Relaxed structures: Ag(111) on Ta-ended Ta2AlC(0001) (211 MAX structure)

The metal film is strained to fit the substrate, and the learned potential PET-MAD placed it. DFT then relaxed the substrate's upper half and the film's two nearest planes, with the rest of the film rigid.

The substrate's slab alone (24 Al, 24 C and 48 Ta atoms), relaxed in r2SCAN+rVV10:
96
Lattice="-9.206 -5.3151 0 0 -10.6302 0 0 0 32.2979" pbc="T T F"
Al -6.14 -14.172 5.5
Al -7.674 -11.515 5.5
Al -4.606 -11.515 5.5
Al -1.537 -11.515 5.5
Al -6.14 -8.857 5.5
Al -3.071 -8.857 5.5
Al -0.003 -8.857 5.5
Al -7.674 -6.2 5.5
Al -4.606 -6.2 5.5
Al -1.537 -6.2 5.5
Al -3.071 -3.542 5.5
Al -0.003 -3.542 5.5
Ta -7.677 -15.056 7.719
Ta -6.143 -12.399 7.719
Ta -3.074 -12.399 7.719
Ta -7.677 -9.741 7.719
Ta -4.609 -9.741 7.719
Ta -1.54 -9.741 7.719
Ta -6.143 -7.084 7.719
Ta -3.074 -7.084 7.719
Ta -0.006 -7.084 7.719
Ta -4.609 -4.426 7.719
Ta -1.54 -4.426 7.719
Ta -0.006 -1.768 7.719
C -7.675 -13.286 8.976
C -4.606 -13.286 8.976
C -6.14 -10.629 8.976
C -3.072 -10.629 8.976
C -0.003 -10.629 8.976
C -7.675 -7.971 8.976
C -4.606 -7.971 8.976
C -1.537 -7.971 8.976
C -6.14 -5.314 8.976
C -3.072 -5.314 8.976
C -0.003 -5.314 8.976
C -1.537 -2.656 8.976
Ta -7.672 -11.516 10.237
Ta -4.603 -11.516 10.237
Ta -6.137 -8.858 10.237
Ta -3.069 -8.858 10.237
Ta 0 -8.858 10.237
Ta -7.672 -6.201 10.237
Ta -4.603 -6.201 10.237
Ta -1.534 -6.201 10.237
Ta -6.137 -3.543 10.237
Ta -3.069 -3.543 10.237
Ta 0 -3.543 10.237
Ta -1.534 -0.886 10.237
Al -6.137 -12.402 12.456
Al -7.672 -9.744 12.456
Al -4.603 -9.744 12.456
Al -1.534 -9.744 12.456
Al -6.137 -7.087 12.456
Al -3.069 -7.087 12.456
Al 0 -7.087 12.456
Al -7.672 -4.429 12.456
Al -4.603 -4.429 12.456
Al -1.534 -4.429 12.456
Al -3.069 -1.772 12.456
Al 0 -1.772 12.456
Ta -9.204 -14.174 14.699
Ta -7.67 -11.516 14.699
Ta -4.601 -11.517 14.699
Ta -9.204 -8.859 14.699
Ta -6.136 -8.859 14.699
Ta -3.067 -8.859 14.699
Ta -7.67 -6.201 14.699
Ta -4.601 -6.201 14.699
Ta -1.532 -6.201 14.699
Ta -6.136 -3.544 14.699
Ta -3.067 -3.544 14.699
Ta -1.533 -0.886 14.699
C -7.67 -13.288 15.964
C -9.204 -10.631 15.964
C -6.135 -10.631 15.964
C -3.067 -10.631 15.964
C -7.67 -7.973 15.964
C -4.601 -7.973 15.964
C -1.532 -7.973 15.964
C -9.204 -5.316 15.964
C -6.135 -5.316 15.964
C -3.067 -5.316 15.964
C -4.601 -2.658 15.964
C -1.532 -2.658 15.964
Ta -9.203 -12.403 17.164
Ta -6.135 -12.403 17.164
Ta -7.669 -9.745 17.164
Ta -4.6 -9.745 17.164
Ta -1.532 -9.745 17.164
Ta -9.203 -7.088 17.164
Ta -6.135 -7.088 17.164
Ta -3.066 -7.088 17.164
Ta -7.669 -4.43 17.164
Ta -4.6 -4.43 17.164
Ta -1.532 -4.43 17.164
Ta -3.066 -1.773 17.164

The strained film alone (52 Ag atoms), relaxed in r2SCAN+rVV10:
52
Lattice="-9.206 -5.3151 0 0 -10.6302 0 0 0 32.2979" pbc="T T F"
Ag -9.113 -14.705 19.576
Ag -6.989 -12.66 19.576
Ag -2.032 -11.434 19.576
Ag -4.864 -10.616 19.576
Ag -7.697 -9.798 19.576
Ag -2.74 -8.572 19.576
Ag -5.573 -7.754 19.576
Ag -8.405 -6.936 19.576
Ag -0.616 -6.527 19.576
Ag -3.448 -5.71 19.576
Ag -6.281 -4.892 19.576
Ag -1.324 -3.666 19.576
Ag -4.156 -2.848 19.576
Ag -5.808 -13.887 21.875
Ag -8.641 -13.069 21.875
Ag -3.684 -11.843 21.875
Ag -6.516 -11.025 21.875
Ag -1.559 -9.799 21.875
Ag -4.392 -8.981 21.875
Ag -7.224 -8.163 21.875
Ag -2.267 -6.936 21.875
Ag -5.1 -6.119 21.875
Ag -7.933 -5.301 21.875
Ag -0.143 -4.892 21.875
Ag -2.975 -4.074 21.875
Ag -0.851 -2.03 21.875
Ag -7.459 -14.294 24.169
Ag -5.334 -12.25 24.169
Ag -8.167 -11.432 24.169
Ag -3.21 -10.206 24.169
Ag -6.042 -9.388 24.169
Ag -8.875 -8.57 24.169
Ag -1.085 -8.162 24.169
Ag -3.918 -7.344 24.169
Ag -6.751 -6.526 24.169
Ag -1.794 -5.3 24.169
Ag -4.626 -4.482 24.169
Ag -2.502 -2.438 24.169
Ag -0.377 -0.394 24.169
Ag -9.111 -14.703 26.522
Ag -6.987 -12.659 26.522
Ag -2.03 -11.432 26.522
Ag -4.862 -10.615 26.522
Ag -7.695 -9.797 26.522
Ag -2.738 -8.57 26.522
Ag -5.57 -7.753 26.522
Ag -8.403 -6.935 26.522
Ag -0.613 -6.526 26.522
Ag -3.446 -5.708 26.522
Ag -6.279 -4.891 26.522
Ag -1.321 -3.664 26.522
Ag -4.154 -2.847 26.522
